Relaxed structures: GaN/In0.375Al0.625N on In0.375Al0.625N(0001)

Each layer is strained to the substrate's lattice, and an alloy is one quasirandom cell.

A superlattice of the two layers (Al16Ga24In8N48), relaxed in r2SCAN:
96
Lattice="6.534 0 0 -3.267 5.6586 0 0 0 31.1617" pbc="T T T"
N 1.629 0.916 0.599
N 4.874 0.915 0.592
N 3.252 3.768 0.556
N -0.014 3.762 0.819
Ga 3.253 1.878 1.219
Ga -0.015 1.841 1.252
Ga -1.671 4.71 1.279
Ga 1.643 4.71 1.278
N -0.009 1.859 3.221
N 3.259 1.881 3.198
N -1.657 4.711 3.236
N 1.64 4.711 3.235
Ga 1.628 0.937 3.831
Ga 4.89 0.937 3.832
Ga -0.008 3.759 3.803
Ga 3.259 3.759 3.841
N 1.632 0.94 5.796
N 4.893 0.94 5.796
N -0.004 3.766 5.779
N 3.263 3.763 5.802
Ga -0.004 1.883 6.394
Ga 3.263 1.88 6.409
Ga -1.634 4.71 6.394
Ga 1.626 4.709 6.395
N 0 1.885 8.362
N 3.267 1.883 8.373
N -1.631 4.714 8.363
N 1.631 4.714 8.363
Ga 1.631 0.941 8.973
Ga 4.905 0.941 8.973
Ga 0.001 3.769 8.972
Ga 3.268 3.774 8.964
N 1.634 0.945 10.943
N 4.91 0.945 10.941
N 0.005 3.771 10.941
N 3.272 3.777 10.925
Ga 3.273 1.895 11.526
Ga -1.631 4.712 11.54
Ga 1.643 4.713 11.539
Ga 0.005 1.89 11.565
N 3.279 1.904 13.482
N -1.63 4.713 13.503
N 1.651 4.714 13.502
N 0.01 1.895 13.552
Ga 1.676 0.939 14.097
Ga 4.882 0.938 14.106
Ga 0.013 3.809 14.13
Ga 3.277 3.772 14.139
N 1.796 0.879 16.042
N 4.772 0.878 16.058
N 3.28 3.771 16.127
N 0.018 3.937 16.105
In 0.022 1.867 16.644
Al 3.279 1.874 16.702
Al 1.661 4.747 16.684
Al -1.628 4.751 16.664
N 3.277 1.886 18.645
N -1.749 4.819 18.554
N 1.785 4.81 18.595
N 0.027 1.739 18.766
In 0.001 3.803 19.223
Al 3.306 3.795 19.198
Al 1.64 0.93 19.288
Al 4.926 0.957 19.262
N 3.418 3.719 21.109
N 1.643 0.929 21.229
N 4.917 1.077 21.164
N -0.112 3.709 21.33
Al 3.293 1.904 21.733
Al -0.008 1.903 21.833
Al -1.621 4.694 21.839
In 1.67 4.709 21.862
N 3.264 1.917 23.594
N -1.524 4.638 23.745
N -0.007 2.042 23.773
N 1.516 4.636 23.984
In 1.654 0.947 24.493
Al -0.032 3.787 24.51
In 4.867 0.98 24.551
In 3.297 3.746 24.612
N -0.042 3.922 26.505
N 1.763 0.877 26.666
N 4.733 0.888 26.702
N 3.252 3.754 26.783
In -0.012 1.898 27.24
Al -1.646 4.731 27.25
Al 1.596 4.728 27.226
Al 3.244 1.869 27.332
N 1.728 4.782 29.139
N -1.768 4.788 29.153
N 3.244 1.876 29.255
N -0.017 1.731 29.367
Al 1.616 0.917 29.85
Al 4.88 0.914 29.837
Al 3.247 3.787 29.779
In -0.018 3.792 29.865

A superlattice of the two layers (Al16Ga24In8N48), relaxed in r2SCAN:
96
Lattice="6.534 0 0 -3.267 5.6586 0 0 0 31.1617" pbc="T T T"
N 3.255 1.882 0.522
N -0.02 1.854 0.552
N -1.671 4.706 0.564
N 1.621 4.704 0.773
Ga 1.622 0.935 1.181
Ga 4.88 0.954 1.234
Ga -0.041 3.743 1.209
Ga 3.267 3.745 1.245
N 1.626 0.937 3.161
N 4.885 0.949 3.194
N -0.025 3.755 3.179
N 3.266 3.753 3.2
Ga -0.008 1.878 3.791
Ga 3.252 1.875 3.805
Ga -1.642 4.71 3.791
Ga 1.618 4.706 3.767
N 1.627 4.71 5.744
N -0.002 1.88 5.757
N 3.259 1.879 5.766
N -1.638 4.714 5.757
Ga 1.627 0.938 6.37
Ga 4.897 0.935 6.36
Ga -0.003 3.769 6.36
Ga 3.26 3.771 6.359
N 1.632 0.941 8.335
N 4.903 0.94 8.327
N 0.001 3.771 8.327
N 3.267 3.774 8.326
Ga -0.001 1.888 8.936
Ga 3.269 1.887 8.925
Ga -1.631 4.712 8.936
Ga 1.633 4.714 8.936
N 0.004 1.892 10.905
N 3.275 1.89 10.887
N -1.625 4.715 10.905
N 1.637 4.717 10.904
Ga 1.646 0.95 11.491
Ga 4.901 0.948 11.502
Ga 0.008 3.776 11.525
Ga 3.272 3.769 11.503
N 1.657 0.956 13.447
N 4.902 0.953 13.465
N 0.016 3.779 13.512
N 3.277 3.767 13.465
Ga 0.018 1.861 14.063
Ga 3.274 1.888 14.106
Ga -1.645 4.743 14.063
Ga 1.673 4.738 14.087
N 0.026 1.733 16.01
N -1.751 4.814 16.009
N 3.276 1.889 16.099
N 1.787 4.804 16.056
Al 4.941 0.966 16.64
In 0.001 3.771 16.596
Al 3.307 3.793 16.631
Al 1.626 0.939 16.666
N 4.939 1.095 18.544
N 3.42 3.725 18.527
N 1.633 0.944 18.613
N -0.107 3.707 18.71
Al 3.301 1.909 19.117
Al -0.002 1.914 19.243
Al -1.614 4.698 19.224
In 1.667 4.724 19.242
N 3.278 1.912 20.98
N -1.512 4.637 21.132
N -0.001 2.044 21.176
N 1.525 4.638 21.368
In 1.665 0.945 21.875
In 4.874 0.977 21.95
Al -0.02 3.792 21.904
In 3.305 3.746 21.994
N -0.025 3.925 23.9
N 1.779 0.876 24.042
N 4.748 0.886 24.102
N 3.264 3.756 24.173
In 0.009 1.896 24.622
Al -1.632 4.736 24.634
Al 1.612 4.728 24.633
Al 3.253 1.867 24.72
N -1.756 4.8 26.532
N 3.248 1.872 26.637
N 1.743 4.784 26.562
N 0.006 1.726 26.746
Al 4.893 0.943 27.223
In -0.025 3.783 27.243
Al 3.282 3.776 27.164
Al 1.628 0.917 27.263
N 4.885 1.071 29.124
N 3.399 3.693 29.084
N 1.636 0.918 29.2
N -0.137 3.691 29.355
Al 3.275 1.886 29.748
Al -0.026 1.858 29.794
Al -1.659 4.694 29.817
In 1.664 4.712 29.814
